Relaxed structures from a DFT study of these cases:
- perovskite SrTiO3 with 1 La for Sr and 1 Ga for Ti in 8 formula units; one quasi-random cell, stress-free
- perovskite LaGaO3; stress-free

They can include metastable forms, forms that only their symmetry keeps from distorting, and reference structures, such as a clean host or a free molecule. Many lattices were held, and may come from another functional. Learned potentials proposed many of the starting structures, and made any amorphous part.

A crystal, started in the perovskite structure (1 Ga, 1 La, 24 O, 7 Sr and 7 Ti atoms), relaxed in PBEsol with the lattice free:
40
Lattice="7.7522 -0.0025 0.0014 -0.0025 7.7726 0.0146 0.0014 0.0146 7.8029" pbc="T T T"
O 3.861 1.787 1.732
Ti 1.932 1.979 1.848
Ti 5.799 1.963 1.836
O 7.703 5.711 1.825
O 1.71 0.051 1.909
O 2.072 3.88 1.88
O 5.638 3.905 1.861
Ga 1.923 5.848 1.868
Ti 5.788 5.836 1.859
O 3.885 6.016 1.944
O 5.999 0.036 1.95
O 7.723 2.097 2.051
O 2.042 1.951 3.829
O 5.654 1.998 3.832
Sr 3.835 3.915 3.793
Sr 7.751 3.923 3.806
O 5.903 5.882 3.839
La 0.017 7.748 3.781
Sr 3.843 7.77 3.79
O 1.802 5.912 3.853
O 7.728 1.716 5.581
O 5.577 0.05 5.74
Ti 5.785 1.941 5.741
O 3.862 5.655 5.691
O 2.125 0.05 5.759
Ti 1.937 1.958 5.76
O 1.687 3.92 5.762
O 6.029 3.933 5.805
Ti 1.925 5.833 5.788
Ti 5.798 5.821 5.774
O 7.724 6.141 5.804
O 3.854 2.204 5.912
O 1.762 1.977 7.716
O 5.949 1.956 7.731
O 1.979 5.868 7.693
O 5.734 5.911 7.722
Sr 0.001 7.784 7.743
Sr 3.836 7.773 7.722
Sr 0.007 3.937 7.766
Sr 3.841 3.949 7.751

A crystal, started in the perovskite structure (1 Ga, 1 La, 24 O, 7 Sr and 7 Ti atoms), relaxed in r2SCAN+rVV10 with the lattice free:
40
Lattice="7.7714 -0.0024 0.0019 -0.0024 7.7926 0.0121 0.0018 0.0121 7.7991" pbc="T T T"
O 3.872 1.853 1.72
Ti 1.934 1.986 1.848
Ti 5.809 1.972 1.839
O 7.726 5.786 1.812
O 1.781 0.048 1.896
O 5.95 0.033 1.944
O 2.018 3.891 1.883
O 5.712 3.913 1.852
Ga 1.929 5.862 1.865
Ti 5.8 5.854 1.858
O 3.892 5.97 1.953
O 7.744 2.042 2.061
O 2.058 1.949 3.827
O 5.66 2.002 3.828
Sr -0.001 3.937 3.798
Sr 3.842 3.931 3.789
O 1.801 5.925 3.845
O 5.926 5.884 3.834
La 0.018 7.771 3.777
Sr 3.85 7.788 3.788
O 7.749 1.767 5.571
O 5.646 0.041 5.727
Ti 5.801 1.958 5.745
O 3.872 5.711 5.677
O 2.078 0.042 5.759
Ti 1.94 1.973 5.76
O 1.744 3.923 5.752
O 5.992 3.934 5.803
Ti 5.808 5.846 5.772
Ti 1.933 5.857 5.785
O 7.744 6.088 5.819
O 3.865 2.15 5.921
O 1.76 1.985 7.711
O 5.974 1.951 7.725
Sr 3.849 3.959 7.746
O 1.997 5.872 7.692
O 5.734 5.921 7.716
Sr 0.003 7.802 7.738
Sr 3.844 7.797 7.725
Sr 0.005 3.959 7.754

A crystal, started in the perovskite structure (1 Ga, 1 La, 24 O, 7 Sr and 7 Ti atoms), relaxed in LDA with the lattice free:
40
Lattice="7.6785 -0.0015 0.0021 -0.0015 7.6836 0.0103 0.002 0.0101 7.7503" pbc="T T T"
O 3.826 1.73 1.77
Ti 5.737 1.949 1.841
Ti 1.911 1.958 1.843
O 5.547 3.856 1.845
Ti 5.732 5.777 1.849
O 1.664 0.045 1.89
O 5.976 0.029 1.925
O 2.09 3.838 1.865
O 7.634 5.608 1.851
Ga 1.906 5.781 1.852
O 3.847 5.981 1.886
O 7.653 2.115 1.963
Sr 3.806 0.004 3.754
O 1.961 1.917 3.797
O 5.67 1.954 3.796
Sr 3.8 3.88 3.771
Sr 7.677 3.883 3.779
O 1.833 5.832 3.822
O 5.802 5.802 3.807
La 0.014 7.672 3.758
O 7.658 1.655 5.6
O 2.138 0.038 5.718
O 5.497 0.033 5.7
Ti 1.912 1.949 5.731
Ti 5.733 1.943 5.725
O 1.643 3.864 5.722
O 3.828 5.546 5.693
Ti 1.908 5.78 5.746
Ti 5.736 5.777 5.737
O 7.653 6.088 5.722
O 3.821 2.203 5.805
O 6.005 3.872 5.757
O 1.922 5.793 7.641
Sr 0.002 0.012 7.679
O 1.806 1.947 7.658
O 5.838 1.922 7.669
Sr 0.005 3.892 7.718
Sr 3.803 3.9 7.697
O 5.722 5.827 7.665
Sr 3.8 7.688 7.672
